Relaxed structures: Sr0.5Ca0.5TiO3/KTaO3 on AgNbO3(001)

Each layer is strained to the substrate's lattice, and an alloy is one ordered cell. In a superlattice, the layers' middles were held while the interfaces relaxed.

A superlattice of the two layers (Ca6K11O72Sr7Ta11Ti13), relaxed in r2SCAN:
120
Lattice="5.555 0 0 0 5.555 0 0 0 46.9404" pbc="T T T"
Ta 5.545 0.02 0.064
Ti 2.787 2.824 0.06
O 4.129 4.176 0.108
O 0.053 0.035 2.019
K 2.778 0.011 2.006
O 2.729 2.743 2.013
K 5.55 2.788 1.999
Ta 0.002 0.006 4.046
O 1.386 1.389 4.048
O 4.168 1.388 4.011
Ta 2.773 2.779 3.991
O 1.387 4.171 4.022
O 4.168 4.17 3.988
K 2.778 0.001 6.023
O 2.786 2.784 6.024
K 5.554 2.779 6.023
O 5.546 5.55 6.025
Ta 0 0 8.026
O 1.387 1.39 8.025
O 4.165 1.387 8.027
Ta 2.777 2.777 8.026
O 1.39 4.168 8.025
O 4.168 4.165 8.027
O 0.001 0 10.033
K 2.777 0 10.033
K 0 2.777 10.033
O 2.777 2.778 10.033
Ta 0 0 12.039
O 1.387 1.39 12.04
O 4.165 1.387 12.039
Ta 2.777 2.777 12.039
O 1.39 4.168 12.04
O 4.168 4.165 12.039
K 2.778 0 14.046
O 5.554 0 14.046
K 0 2.778 14.046
O 2.778 2.777 14.046
O 1.388 1.387 16.035
Ta 2.776 2.774 16.046
O 1.388 4.164 16.044
Ta 0.002 5.554 16.046
O 4.166 1.387 16.051
O 4.167 4.164 16.059
O 0.024 0.011 18.048
K 0 2.772 18.046
O 2.751 2.761 18.047
K 2.779 5.548 18.035
O 4.154 4.174 20.005
O 1.415 1.357 20.134
O 4.154 1.368 20.053
Ta 2.785 2.764 20.06
O 1.41 4.18 20.09
Ta 5.553 5.538 20.06
O 2.854 2.842 22.01
O 5.454 5.513 22.015
K 0.006 2.747 22.114
Sr 2.796 5.497 22.153
O 1.464 1.345 23.846
Ti 2.771 2.661 24.023
O 1.406 4.187 23.997
Ti 0.027 5.457 24.03
O 4.182 1.418 24.102
O 4.186 4.191 24.192
Ca 0.047 2.693 25.843
O 0.203 0.181 25.918
O 2.49 2.66 25.92
Sr 2.79 5.518 25.9
O 4.333 3.947 27.512
Ti 0.007 0.104 27.843
O 4.015 1.206 27.752
Ti 2.834 2.871 27.819
O 1.542 4.279 27.921
O 1.197 1.52 28.116
Sr 2.756 0.094 29.738
Ca 0.01 2.929 29.726
O 3.105 2.88 29.733
O 5.301 5.322 29.732
O 1.252 1.527 31.334
O 1.499 4.277 31.538
Ti 0 0 31.637
Ti 2.777 2.777 31.637
O 4.056 1.278 31.736
O 4.303 4.028 31.939
O 0.251 0.208 33.55
Ca 0.011 2.669 33.55
O 2.452 2.662 33.55
Sr 2.799 5.492 33.55
O 4.303 4.028 35.16
O 4.056 1.278 35.364
Ti 0 0 35.463
Ti 2.777 2.777 35.463
O 1.499 4.277 35.562
O 1.252 1.527 35.765
Sr 2.756 0.063 37.376
O 3.103 2.893 37.376
Ca 5.544 2.886 37.376
O 5.304 5.347 37.376
O 1.195 1.528 38.982
O 1.488 4.297 39.202
Ti 0.087 0.025 39.263
Ti 2.881 2.772 39.31
O 4.001 1.245 39.37
O 4.299 3.98 39.598
O 0.216 0.24 41.198
Ca 0.057 2.643 41.208
O 2.455 2.656 41.198
Sr 2.832 5.455 41.2
O 4.365 4.017 42.836
O 4.004 1.265 43.062
Ti 2.735 2.672 43.14
Ti 0.012 5.445 43.076
O 1.542 4.352 43.152
O 1.211 1.601 43.405
Ca 5.467 2.809 45.045
O 3.013 2.911 45.026
O 5.38 5.371 45.015
Sr 2.768 5.553 45.036
O 1.377 1.39 46.738
O 1.359 4.125 46.848
O 4.171 1.409 46.89
